Relaxed structures from a DFT study of interstitial H in amorphous In-Ga oxide (In:Ga = 1:2)

They can include metastable forms and reference structures, such as a clean host or a free molecule. Learned potentials proposed many of the starting structures, and made any amorphous part.

A periodic cell (Ga48HIn24O108, charge +1), relaxed in r2SCAN:
181
Lattice="13.1128 0 0 0 13.1128 0 0 0 13.1128" pbc="T T T"
O 12.421 12.549 0.036
Ga 6.138 8.547 0.097
O 7.694 11.685 0.062
Ga 2.01 6.923 0.222
In 7.048 5.066 0.417
In 11.662 10.631 0.387
O 1.987 10.996 0.383
O 10.73 4.149 0.536
O 3.349 5.713 0.541
O 11.342 7.197 0.492
O 8.069 3.204 0.637
In 12.815 3.915 0.595
Ga 1.071 12.621 0.674
O 3.019 2.736 0.918
In 9.343 7.632 0.979
O 7.689 8.883 1.021
O 5.838 0.699 1.104
In 11.235 0.929 1.109
O 4.663 8.794 1.145
In 3.965 10.963 1.342
O 1.057 7.786 1.496
O 10.143 9.745 1.496
Ga 4.18 1.441 1.597
O 12.955 2.044 1.587
Ga 9.38 3.778 1.841
In 8.384 10.888 1.844
Ga 12.519 7.021 1.883
O 3.354 12.973 1.998
In 3.875 4.365 2.095
O 8.316 5.324 2.153
O 12.898 5.258 2.167
O 5.55 5.829 2.253
O 12.627 10.276 2.391
O 10.809 12.49 2.432
O 10.124 2.247 2.471
O 5.816 11.261 2.512
O 0.637 12.807 2.517
Ga 4.75 7.611 2.608
O 8.237 12.9 2.55
Ga 6.454 13.054 2.714
O 4.719 2.622 2.945
O 10.048 7.596 2.961
In 1.348 9.081 3.084
Ga 11.053 9.235 3.13
O 2.863 10.43 3.067
Ga 0.179 1.495 3.37
O 3.133 7.358 3.397
O 12.514 8.001 3.514
Ga 12.248 11.808 3.484
O 2.388 4.138 3.567
Ga 0.647 4.665 3.621
Ga 6.859 5.345 3.573
O 5.919 8.438 3.785
O 8.074 10.155 3.826
In 2.34 12.385 3.77
In 9.751 0.714 3.863
O 7.107 3.579 4.041
Ga 6.22 10.24 4.016
O 12.779 3.176 4.086
O 1.827 1.33 4.311
O 12.039 0.481 4.442
O 5.985 0.566 4.386
Ga 9.602 6.597 4.424
O 10.816 10.538 4.449
Ga 5.738 2.404 4.588
O 10.004 4.792 4.578
O 7.788 6.56 4.611
Ga 2.634 2.843 4.912
O 0.503 5.842 4.941
O 5.396 5.824 5
O 0.351 11.415 4.985
Ga 11.309 3.546 5.122
Ga 9.114 11.006 5.051
Ga 3.061 7.422 5.239
O 1.551 8.57 5.273
O 8.652 12.75 5.283
O 10.046 2.232 5.421
Ga 6.263 7.458 5.41
O 4.322 3.18 5.582
In 12.662 7.528 5.605
O 6.016 11.117 5.615
O 2.863 11.821 5.635
In 8.436 3.471 5.675
O 10.502 7.545 5.751
O 4.554 8.279 5.975
Ga 6.967 0.094 6.174
O 6.84 2.059 6.294
Ga 4.36 4.962 6.257
O 2.777 5.921 6.288
In 12.768 12.86 6.326
Ga 4.45 11.594 6.447
O 1.744 3.427 6.455
In 1.521 10.266 6.477
O 12.192 4.179 6.583
Ga 0.962 5.12 6.607
O 9.157 10.268 6.773
O 7.233 7.903 6.941
Ga 10.55 8.989 6.965
O 7.688 4.667 7.14
O 12.382 9.041 7.066
O 5.027 0.027 7.218
O 13.107 6.459 7.487
O 10.989 12.812 7.499
O 3.545 10.361 7.595
O 0.01 1.288 7.663
Ga 4.69 8.84 7.715
O 7.796 12.546 7.758
O 4.976 4.765 7.943
In 8.483 6.355 7.939
Ga 7.757 9.435 7.925
Ga 1.327 2.498 8.017
O 0.974 11.616 7.984
In 6.37 3.234 8.166
Ga 11.779 4.32 8.326
O 9.492 8.153 8.307
Ga 9.518 11.818 8.316
O 6.037 9.893 8.41
O 1.603 8.958 8.594
Ga 4.121 0.731 8.673
Ga 11.572 0.986 8.719
O 10.063 5.033 8.666
O 4.389 7.348 8.653
Ga 0.114 7.851 8.697
O 8.15 2.36 8.814
O 2.815 1.97 8.857
O 0.484 3.993 8.862
O 10.928 10.525 8.88
O 11.091 2.693 9.07
Ga 2.473 10.746 9.21
O 5.598 1.588 9.402
Ga 9.428 3.43 9.405
Ga 5.395 5.879 9.439
O 8.531 10.343 9.402
In 7.45 0.496 9.523
In 12.705 11.25 9.525
O 7.193 6.602 9.648
Ga 10.168 9.066 9.825
O 3.635 12.367 9.8
O 9.481 13.059 9.831
O 11.845 8.235 9.919
O 0.971 6.764 10.129
In 2.879 7.733 10.089
O 12.125 0.037 10.229
O 5.975 4.111 10.21
H 3.184 3.519 10.313
O 3.618 9.708 10.284
In 5.406 10.595 10.325
O 1.262 10.94 10.669
In 0.718 4.746 10.801
O 4.214 6.26 10.845
O 6.705 12.103 10.809
O 11.686 5.363 11.078
Ga 5.603 2.601 11.211
O 9.221 3.585 11.221
O 2.872 3.903 11.16
Ga 7.734 7.281 11.273
O 9.189 8.509 11.332
Ga 10.624 12.869 11.292
O 6.54 9.241 11.529
In 8.293 10.562 11.528
Ga 3.459 12.92 11.591
O 7.058 1.421 11.717
O 4.106 1.577 11.72
In 12.41 7.322 11.725
O 10.34 11.136 11.852
O 0.62 3.047 12.082
Ga 10.216 4.934 12.051
Ga 4.187 5.048 12.127
O 2.365 8.254 12.133
Ga 1.443 9.851 12.171
Ga 8.62 2.215 12.345
Ga 2.337 2.33 12.36
O 12.811 9.318 12.387
O 1.956 0.466 12.454
O 10.042 1.05 12.507
O 8.836 6.115 12.489
O 4.668 11.838 12.53
O 6.392 6.817 12.561
Ga 6.363 12.847 12.635
O 0.654 5.819 12.699
O 5.411 3.899 12.833

A periodic cell (Ga48HIn24O108, charge +1), relaxed in HSE06:
181
Lattice="13.1128 0 0 0 13.1128 0 0 0 13.1128" pbc="T T T"
Ga 6.155 8.553 0.106
O 7.672 11.65 0.054
O 12.411 12.538 0.052
Ga 2.013 6.925 0.217
In 7.043 5.072 0.41
In 11.662 10.621 0.384
O 1.993 11.008 0.37
O 10.722 4.163 0.547
O 3.338 5.7 0.537
O 11.352 7.217 0.496
O 8.063 3.217 0.604
In 12.793 3.915 0.601
Ga 1.058 12.613 0.667
O 3.046 2.736 0.919
In 9.361 7.637 0.98
O 7.709 8.87 1.025
O 5.854 0.698 1.107
In 11.222 0.924 1.107
O 4.689 8.808 1.158
In 3.963 10.979 1.349
O 1.074 7.785 1.502
O 10.152 9.756 1.503
Ga 4.206 1.449 1.605
O 12.918 2.051 1.595
Ga 9.358 3.767 1.823
In 8.381 10.872 1.833
Ga 12.534 7.028 1.878
O 3.397 12.983 2.031
In 3.867 4.369 2.097
O 8.291 5.302 2.147
O 12.918 5.265 2.152
O 5.531 5.836 2.264
O 12.631 10.286 2.393
O 10.823 12.515 2.45
O 10.084 2.232 2.451
O 5.807 11.263 2.522
O 0.65 12.82 2.513
O 8.243 12.867 2.548
Ga 4.758 7.624 2.619
Ga 6.465 13.044 2.712
O 4.735 2.643 2.938
O 10.063 7.592 2.951
O 2.831 10.453 3.044
In 1.352 9.084 3.077
Ga 11.062 9.239 3.129
Ga 0.173 1.505 3.37
O 3.142 7.391 3.408
O 12.527 8.012 3.507
Ga 12.258 11.817 3.48
O 2.381 4.142 3.562
Ga 0.643 4.673 3.616
Ga 6.853 5.351 3.571
O 5.914 8.45 3.807
O 8.076 10.168 3.822
In 2.346 12.407 3.761
In 9.747 0.713 3.852
Ga 6.228 10.248 4.019
O 12.768 3.192 4.079
O 7.1 3.593 4.06
O 1.824 1.348 4.3
O 12.046 0.494 4.444
O 6.02 0.584 4.378
Ga 9.604 6.597 4.412
O 10.818 10.54 4.44
Ga 5.737 2.411 4.586
O 9.997 4.797 4.589
O 7.792 6.571 4.591
Ga 2.622 2.857 4.915
O 0.489 5.849 4.931
O 5.414 5.828 5.004
Ga 9.123 11.004 5.048
O 0.339 11.44 5.005
Ga 11.302 3.556 5.12
Ga 3.064 7.438 5.243
O 1.556 8.595 5.277
O 8.667 12.749 5.275
O 10.035 2.243 5.394
Ga 6.274 7.456 5.416
O 4.313 3.188 5.569
In 12.682 7.548 5.605
O 6.012 11.133 5.609
O 2.878 11.816 5.606
In 8.432 3.475 5.667
O 10.526 7.545 5.716
O 4.561 8.263 5.993
Ga 6.986 0.105 6.165
Ga 4.367 4.967 6.246
O 6.841 2.064 6.3
O 2.783 5.917 6.258
In 12.733 12.873 6.318
Ga 4.453 11.602 6.446
O 1.729 3.435 6.459
In 1.54 10.303 6.454
O 12.184 4.185 6.582
Ga 0.962 5.131 6.587
O 9.166 10.251 6.766
O 7.255 7.884 6.943
Ga 10.539 8.954 6.944
O 12.361 9.03 7.079
O 5.011 0.03 7.222
O 7.739 4.64 7.17
O 0.034 6.475 7.468
O 10.993 12.794 7.52
O 3.541 10.364 7.581
O 0.014 1.27 7.668
Ga 4.669 8.836 7.726
O 7.805 12.553 7.75
O 5.015 4.777 7.917
Ga 7.755 9.426 7.912
Ga 1.316 2.502 8.019
In 8.478 6.34 7.972
O 0.986 11.594 7.991
In 6.373 3.227 8.169
Ga 11.768 4.286 8.322
O 9.503 8.132 8.3
Ga 9.515 11.802 8.338
O 6.034 9.872 8.404
O 1.612 8.946 8.617
Ga 4.108 0.726 8.68
Ga 11.583 0.973 8.725
O 10.072 5.022 8.689
O 4.38 7.345 8.665
Ga 0.127 7.843 8.702
O 2.809 1.972 8.835
O 8.127 2.353 8.857
O 0.451 3.966 8.891
O 10.929 10.533 8.941
O 11.063 2.667 9.04
Ga 2.468 10.733 9.21
O 5.594 1.576 9.398
Ga 9.419 3.422 9.406
Ga 5.387 5.871 9.438
O 8.524 10.332 9.381
In 7.432 0.478 9.514
In 12.715 11.258 9.518
O 7.191 6.588 9.663
Ga 10.184 9.039 9.813
O 3.612 12.373 9.808
O 9.451 13.031 9.849
O 11.852 8.204 9.922
O 0.982 6.747 10.129
In 2.878 7.729 10.096
O 12.106 0.025 10.236
O 5.945 4.095 10.191
H 3.171 3.516 10.325
O 3.635 9.705 10.265
In 5.42 10.57 10.315
O 1.254 10.923 10.665
In 0.704 4.748 10.812
O 4.211 6.252 10.846
O 6.691 12.088 10.801
O 11.687 5.362 11.11
Ga 5.599 2.59 11.201
O 9.234 3.577 11.221
O 2.859 3.903 11.164
Ga 7.733 7.288 11.278
O 9.183 8.514 11.309
Ga 10.605 12.861 11.296
O 6.551 9.241 11.536
In 8.298 10.563 11.507
Ga 3.456 12.925 11.594
O 7.049 1.408 11.718
O 4.092 1.586 11.708
In 12.415 7.318 11.73
O 10.318 11.147 11.888
O 0.629 3.07 12.111
Ga 10.207 4.933 12.057
Ga 4.174 5.038 12.124
O 2.365 8.259 12.132
Ga 1.44 9.852 12.173
Ga 8.611 2.208 12.33
Ga 2.339 2.333 12.375
O 12.812 9.315 12.395
O 1.96 0.473 12.473
O 10.039 1.051 12.507
O 8.843 6.127 12.495
O 4.66 11.859 12.546
O 6.406 6.827 12.571
Ga 6.36 12.833 12.637
O 0.651 5.839 12.695
O 5.422 3.913 12.812

A periodic cell (Ga48HIn24O108, charge +1), relaxed in r2SCAN:
181
Lattice="13.1128 0 0 0 13.1128 0 0 0 13.1128" pbc="T T T"
O 7.679 11.718 0.047
O 12.49 12.568 0.028
Ga 6.144 8.567 0.096
In 6.986 5.079 0.329
Ga 1.984 6.88 0.27
O 2.039 11.011 0.342
In 11.679 10.657 0.384
O 10.617 4.219 0.526
O 11.337 7.215 0.492
O 8.008 3.211 0.612
In 12.665 4.022 0.645
O 3.321 5.66 0.571
Ga 1.124 12.603 0.694
O 3.116 2.64 0.818
In 9.332 7.625 0.972
O 7.689 8.891 1.034
O 5.817 0.697 1.122
In 11.315 0.968 1.091
O 4.668 8.793 1.152
In 3.987 10.935 1.356
O 1.031 7.75 1.537
O 10.153 9.758 1.489
O 13.01 2.119 1.616
Ga 4.162 1.378 1.72
Ga 9.304 3.791 1.829
In 8.388 10.891 1.816
Ga 12.456 7.057 1.933
O 3.311 12.926 2.02
In 3.852 4.356 2.118
O 8.258 5.353 2.097
O 5.522 5.815 2.232
O 12.769 5.29 2.263
O 10.119 2.274 2.428
O 12.638 10.293 2.378
O 10.841 12.527 2.391
O 5.835 11.251 2.513
O 0.646 12.828 2.515
O 8.259 12.898 2.532
Ga 4.747 7.599 2.606
Ga 6.482 13.042 2.709
O 10.093 7.586 2.944
O 4.685 2.625 2.973
In 1.35 9.06 3.106
Ga 11.052 9.267 3.127
O 2.853 10.412 3.061
Ga 0.201 1.507 3.391
O 3.135 7.346 3.409
O 2.349 4.1 3.545
Ga 6.859 5.354 3.533
Ga 12.253 11.826 3.469
Ga 0.624 4.675 3.644
O 12.515 8.051 3.556
In 9.767 0.728 3.826
O 5.913 8.427 3.787
O 8.105 10.151 3.811
In 2.312 12.342 3.812
O 7.105 3.579 3.996
Ga 6.253 10.22 4.006
O 12.794 3.172 4.131
O 1.849 1.315 4.325
O 12.047 0.479 4.435
O 5.976 0.562 4.364
Ga 9.614 6.608 4.42
O 10.828 10.583 4.431
O 10.01 4.797 4.547
Ga 5.748 2.403 4.591
O 7.797 6.566 4.573
Ga 2.629 2.841 4.934
O 5.407 5.815 4.987
O 0.541 5.86 4.961
Ga 9.12 11.023 5.046
O 0.387 11.428 4.968
Ga 11.312 3.557 5.136
Ga 3.072 7.415 5.253
O 1.571 8.567 5.293
O 8.652 12.767 5.254
O 10.051 2.236 5.394
Ga 6.28 7.443 5.407
O 4.326 3.183 5.581
In 8.451 3.493 5.619
In 12.673 7.53 5.632
O 6.053 11.087 5.609
O 2.906 11.768 5.651
O 10.507 7.546 5.755
O 4.572 8.246 6.005
Ga 6.979 0.087 6.166
O 6.855 2.061 6.248
Ga 4.377 4.964 6.263
O 2.796 5.918 6.306
In 12.769 12.85 6.325
O 1.74 3.432 6.465
In 1.53 10.256 6.494
Ga 4.493 11.539 6.461
O 12.17 4.236 6.59
Ga 0.975 5.126 6.634
O 9.177 10.274 6.765
O 7.262 7.907 6.923
Ga 10.564 8.993 6.967
O 7.717 4.691 7.083
O 12.393 9.066 7.059
O 5.095 13.093 7.208
O 0.029 6.48 7.506
O 10.986 12.796 7.485
O 13.069 1.32 7.613
O 3.572 10.332 7.628
Ga 4.715 8.8 7.746
O 7.82 12.546 7.744
O 5.004 4.762 7.937
Ga 7.774 9.434 7.922
Ga 1.318 2.476 8.016
In 8.489 6.361 7.952
O 0.983 11.611 7.981
In 6.416 3.241 8.083
Ga 11.775 4.309 8.345
O 9.506 8.167 8.314
Ga 9.532 11.811 8.315
O 6.052 9.885 8.411
Ga 4.159 0.692 8.64
O 1.626 8.943 8.629
Ga 11.553 0.988 8.698
O 8.188 2.33 8.725
O 10.056 5.037 8.677
O 4.437 7.341 8.737
Ga 0.148 7.833 8.745
O 2.741 1.745 8.764
O 0.479 3.979 8.862
O 10.948 10.534 8.907
O 11.078 2.691 9.072
Ga 2.491 10.683 9.229
O 5.609 1.627 9.361
Ga 9.409 3.427 9.388
O 8.54 10.367 9.39
In 7.473 0.501 9.503
Ga 5.423 5.83 9.477
In 12.729 11.266 9.532
O 7.194 6.68 9.631
Ga 10.194 9.071 9.832
O 3.703 12.338 9.825
O 9.504 13.068 9.825
O 11.868 8.241 9.933
O 6.248 4.15 10.101
O 12.148 0.056 10.21
O 0.982 6.744 10.177
In 2.918 7.667 10.156
O 3.626 9.673 10.343
In 5.409 10.597 10.318
O 1.292 10.955 10.682
In 0.743 4.689 10.823
O 4.133 6.048 10.826
O 6.688 12.131 10.794
Ga 5.788 2.68 11.088
O 11.681 5.393 11.074
O 9.219 3.598 11.201
Ga 7.729 7.347 11.256
O 9.204 8.559 11.338
Ga 10.652 12.903 11.282
O 2.628 3.724 11.379
O 6.564 9.273 11.534
In 8.309 10.612 11.512
Ga 3.447 12.862 11.595
O 7.16 1.433 11.66
In 12.427 7.316 11.74
O 4.456 1.424 11.756
O 10.355 11.184 11.873
Ga 10.183 4.979 11.999
O 0.223 2.991 12.114
Ga 3.924 4.817 12.106
O 2.364 8.211 12.182
Ga 1.468 9.83 12.168
Ga 8.677 2.235 12.354
O 12.832 9.325 12.397
O 2.006 0.522 12.459
O 10.107 1.087 12.507
Ga 1.918 2.395 12.487
O 8.809 6.153 12.452
O 6.377 6.86 12.525
H 4.179 1.897 12.565
O 4.668 11.822 12.554
Ga 6.345 12.888 12.608
O 5.403 3.862 12.666
O 0.626 5.775 12.748

A periodic cell (Ga48HIn24O108, charge +1), relaxed in HSE06:
181
Lattice="13.1128 0 0 0 13.1128 0 0 0 13.1128" pbc="T T T"
O 7.675 11.688 0.042
O 12.472 12.552 0.037
Ga 6.156 8.574 0.105
In 6.982 5.083 0.324
Ga 1.988 6.876 0.259
O 2.045 11.021 0.333
In 11.68 10.639 0.376
O 10.61 4.235 0.539
O 11.346 7.233 0.496
O 8.004 3.221 0.574
In 12.647 4.03 0.641
O 3.312 5.646 0.567
Ga 1.104 12.593 0.676
O 3.131 2.637 0.814
In 9.351 7.638 0.97
O 7.711 8.887 1.027
O 5.836 0.695 1.125
In 11.296 0.964 1.086
O 4.692 8.81 1.17
In 3.984 10.951 1.368
O 1.053 7.749 1.537
O 10.163 9.768 1.495
O 12.965 2.126 1.613
Ga 4.188 1.387 1.716
Ga 9.281 3.781 1.809
In 8.395 10.883 1.809
Ga 12.477 7.066 1.923
In 3.846 4.357 2.115
O 8.224 5.324 2.095
O 3.357 12.938 2.055
O 12.792 5.3 2.243
O 5.496 5.825 2.254
O 10.076 2.259 2.406
O 12.641 10.303 2.379
O 10.841 12.546 2.397
O 5.823 11.252 2.526
O 0.654 12.842 2.502
O 8.255 12.872 2.533
Ga 4.753 7.613 2.622
Ga 6.482 13.031 2.713
O 10.098 7.59 2.937
O 4.695 2.642 2.963
O 2.814 10.441 3.043
In 1.363 9.053 3.099
Ga 11.064 9.272 3.127
Ga 0.191 1.527 3.375
O 3.14 7.395 3.427
Ga 12.256 11.839 3.449
O 2.343 4.111 3.538
Ga 6.846 5.359 3.536
O 12.529 8.06 3.546
Ga 0.62 4.689 3.638
In 9.748 0.731 3.809
O 5.913 8.436 3.809
O 8.11 10.166 3.806
In 2.313 12.374 3.799
O 7.094 3.591 4.018
Ga 6.264 10.226 4.01
O 12.78 3.193 4.117
O 1.834 1.338 4.311
O 12.037 0.504 4.41
O 6.003 0.579 4.362
Ga 9.612 6.615 4.412
O 10.832 10.593 4.419
Ga 5.743 2.409 4.593
O 10 4.809 4.562
O 7.797 6.572 4.56
Ga 2.615 2.857 4.93
O 5.422 5.818 5
O 0.522 5.872 4.953
Ga 9.129 11.024 5.045
O 0.373 11.482 4.99
Ga 11.301 3.571 5.127
O 8.664 12.768 5.248
Ga 3.075 7.437 5.266
O 1.575 8.6 5.303
O 10.036 2.251 5.364
Ga 6.29 7.441 5.418
O 4.312 3.191 5.565
In 8.443 3.5 5.616
In 12.691 7.556 5.633
O 6.055 11.097 5.604
O 2.927 11.78 5.618
O 10.531 7.557 5.72
O 4.582 8.232 6.024
Ga 6.99 0.097 6.167
O 6.852 2.068 6.258
Ga 4.377 4.968 6.257
O 2.795 5.916 6.279
In 12.703 12.899 6.286
O 1.723 3.439 6.463
In 1.552 10.317 6.453
Ga 4.5 11.542 6.459
O 12.166 4.226 6.587
Ga 0.969 5.134 6.613
O 9.186 10.26 6.759
O 7.285 7.892 6.928
Ga 10.556 8.966 6.954
O 7.757 4.67 7.114
O 12.378 9.058 7.072
O 5.094 13.086 7.218
O 0.049 6.485 7.492
O 10.992 12.785 7.503
O 13.087 1.285 7.628
O 3.566 10.326 7.604
O 7.832 12.552 7.741
Ga 4.697 8.797 7.759
O 5.027 4.763 7.918
Ga 7.772 9.428 7.912
Ga 1.317 2.478 8.014
In 8.486 6.347 7.985
O 1.037 11.554 8.026
In 6.421 3.236 8.092
Ga 11.77 4.279 8.336
O 9.52 8.146 8.308
Ga 9.531 11.797 8.334
O 6.05 9.87 8.408
Ga 4.159 0.682 8.649
Ga 11.569 0.97 8.714
O 2.755 1.755 8.726
O 10.068 5.022 8.693
O 4.433 7.335 8.743
O 1.648 8.893 8.675
O 8.17 2.324 8.765
Ga 0.158 7.812 8.755
O 0.454 3.949 8.885
O 11.061 2.665 9.043
O 10.951 10.543 8.957
Ga 2.473 10.655 9.221
O 5.612 1.614 9.362
Ga 9.409 3.416 9.388
O 8.538 10.353 9.374
In 7.463 0.485 9.5
Ga 5.412 5.822 9.474
In 12.743 11.262 9.53
O 7.193 6.662 9.648
Ga 10.206 9.049 9.823
O 3.7 12.345 9.84
O 9.486 13.044 9.838
O 11.874 8.217 9.938
O 6.223 4.137 10.092
O 12.135 0.034 10.22
O 0.981 6.714 10.187
In 2.912 7.662 10.154
O 3.644 9.669 10.315
In 5.416 10.585 10.308
O 1.285 10.927 10.688
In 0.736 4.682 10.831
O 4.13 6.047 10.825
O 6.686 12.114 10.792
Ga 5.788 2.669 11.085
O 11.679 5.387 11.109
O 9.233 3.589 11.2
Ga 7.723 7.351 11.262
O 9.195 8.559 11.316
Ga 10.636 12.884 11.287
O 2.619 3.73 11.384
O 6.566 9.273 11.539
In 8.309 10.602 11.498
Ga 3.454 12.87 11.603
O 7.152 1.417 11.662
In 12.431 7.303 11.742
O 4.439 1.445 11.756
O 10.336 11.18 11.898
Ga 10.171 4.977 12.009
O 0.235 3.004 12.136
Ga 3.923 4.816 12.1
O 2.369 8.211 12.176
Ga 1.467 9.823 12.175
Ga 8.672 2.225 12.337
O 12.837 9.309 12.412
O 2.006 0.525 12.469
O 10.102 1.081 12.502
Ga 1.926 2.398 12.492
O 8.812 6.163 12.462
O 6.387 6.867 12.54
H 4.169 1.919 12.562
O 4.667 11.844 12.575
Ga 6.353 12.87 12.616
O 5.41 3.877 12.654
O 0.623 5.783 12.751

A periodic cell (Ga48HIn24O108, charge +1), relaxed in r2SCAN:
181
Lattice="13.1128 0 0 0 13.1128 0 0 0 13.1128" pbc="T T T"
Ga 6.152 8.575 0.104
O 7.728 11.736 0.068
Ga 2.003 6.946 0.291
O 1.981 11.051 0.348
In 7.022 5.061 0.392
In 11.661 10.611 0.371
O 10.736 4.159 0.522
O 11.345 7.244 0.487
O 8.073 3.213 0.601
In 12.821 3.934 0.583
O 3.365 5.779 0.627
Ga 1.041 12.672 0.608
O 3.008 2.741 0.926
In 9.33 7.623 0.976
O 7.706 8.919 1.021
O 5.843 0.717 1.108
In 11.212 0.97 1.107
O 4.668 8.803 1.146
In 3.963 10.981 1.334
O 1.021 7.831 1.517
O 10.138 9.755 1.496
Ga 4.172 1.45 1.587
O 12.928 2.069 1.6
Ga 9.373 3.792 1.808
In 8.388 10.91 1.845
Ga 12.491 7.046 1.903
O 3.387 12.974 2.033
In 3.861 4.361 2.115
O 8.31 5.332 2.13
O 12.89 5.28 2.165
O 5.549 5.819 2.256
O 12.609 10.279 2.345
O 10.791 12.51 2.404
O 10.093 2.264 2.469
O 5.823 11.253 2.498
O 0.627 12.835 2.458
Ga 4.732 7.593 2.588
O 8.218 12.909 2.575
Ga 6.43 13.053 2.722
O 4.708 2.621 2.956
O 10.06 7.587 2.954
O 2.851 10.437 3.042
In 1.33 9.106 3.118
Ga 11.03 9.257 3.133
Ga 0.179 1.511 3.363
O 3.121 7.367 3.404
Ga 12.254 11.826 3.401
O 12.498 8.038 3.534
O 2.373 4.143 3.589
Ga 0.634 4.674 3.618
Ga 6.859 5.346 3.561
O 5.898 8.412 3.78
O 8.075 10.138 3.813
In 2.31 12.376 3.767
In 9.722 0.724 3.858
O 7.105 3.579 4.033
Ga 6.218 10.209 3.986
O 12.778 3.184 4.103
O 1.816 1.327 4.306
O 12.018 0.49 4.415
O 5.966 0.559 4.396
Ga 9.597 6.604 4.426
O 10.794 10.567 4.447
Ga 5.731 2.403 4.585
O 10.012 4.805 4.609
O 7.784 6.56 4.602
Ga 2.634 2.832 4.913
O 0.459 5.844 4.943
O 0.36 11.403 4.871
O 5.393 5.817 5.01
Ga 9.08 11.011 5.047
Ga 11.315 3.56 5.145
Ga 3.06 7.437 5.243
O 1.551 8.583 5.296
O 8.625 12.755 5.295
O 10.053 2.236 5.419
Ga 6.255 7.45 5.41
O 4.315 3.174 5.592
In 12.65 7.548 5.609
O 6.016 11.043 5.602
O 2.862 11.774 5.629
In 8.44 3.477 5.658
O 10.48 7.543 5.765
O 4.551 8.275 6.003
Ga 6.947 0.107 6.196
O 6.84 2.067 6.283
Ga 4.356 4.963 6.268
O 2.768 5.922 6.276
In 12.581 12.744 6.256
Ga 4.459 11.539 6.415
O 1.749 3.435 6.466
In 1.487 10.296 6.498
O 12.223 4.143 6.621
Ga 0.962 5.138 6.597
O 9.125 10.268 6.773
O 7.227 7.887 6.943
Ga 10.53 8.997 6.964
O 12.355 9.073 7.03
O 7.713 4.662 7.14
O 5.073 13.083 7.172
O 10.86 12.837 7.424
O 0.017 6.487 7.487
O 3.546 10.36 7.632
O 0.069 1.181 7.783
Ga 4.689 8.797 7.756
O 0.702 11.758 7.788
O 7.78 12.559 7.79
In 8.492 6.353 7.937
Ga 7.746 9.408 7.942
Ga 1.373 2.571 8.046
O 4.976 4.749 7.95
In 6.385 3.227 8.143
H 0.61 0.454 8.178
O 9.477 8.164 8.318
Ga 9.466 11.774 8.294
Ga 11.804 4.309 8.368
O 6.031 9.862 8.438
Ga 4.171 0.651 8.638
O 1.492 9.144 8.562
O 2.648 1.575 8.748
O 10.09 5.04 8.668
O 4.358 7.292 8.672
Ga 0.151 7.857 8.711
Ga 11.28 0.873 8.819
O 8.183 2.348 8.766
O 10.916 10.519 8.848
O 0.509 4.005 8.888
O 11.086 2.658 9.023
Ga 2.599 10.646 9.29
O 5.591 1.588 9.358
Ga 9.433 3.441 9.377
O 8.524 10.364 9.408
Ga 5.423 5.822 9.481
In 12.746 11.123 9.479
In 7.487 0.532 9.551
O 7.21 6.617 9.644
O 9.614 0.033 9.787
Ga 10.175 9.074 9.829
O 3.742 12.284 9.825
O 11.868 8.256 9.911
O 1.036 6.802 10.111
O 6.105 4.099 10.173
In 2.968 7.648 10.212
O 12.172 13.055 10.178
O 3.702 9.607 10.328
In 5.44 10.636 10.342
O 1.328 10.973 10.635
In 0.853 4.734 10.837
O 6.766 12.131 10.818
O 4.342 6.257 10.946
O 11.735 5.37 11.053
Ga 5.571 2.647 11.183
O 9.268 3.576 11.193
O 2.817 3.953 11.284
Ga 7.782 7.248 11.274
O 9.198 8.514 11.328
Ga 10.735 12.836 11.345
O 6.541 9.295 11.553
In 8.297 10.557 11.56
Ga 3.48 12.947 11.595
O 7.064 1.451 11.683
O 4.145 1.574 11.725
In 12.429 7.32 11.723
O 10.345 11.106 11.825
Ga 10.259 4.931 12.017
O 0.542 3.012 12.08
Ga 4.047 4.987 12.17
O 2.368 8.269 12.186
Ga 1.459 9.872 12.168
Ga 8.633 2.224 12.312
Ga 2.352 2.414 12.309
O 12.82 9.355 12.316
O 1.969 0.516 12.428
O 10.051 1.045 12.484
O 8.878 6.1 12.467
O 4.692 11.851 12.525
O 6.475 6.862 12.59
Ga 6.382 12.884 12.637
O 0.664 5.859 12.707
O 5.399 3.913 12.805
O 12.371 12.566 13.092
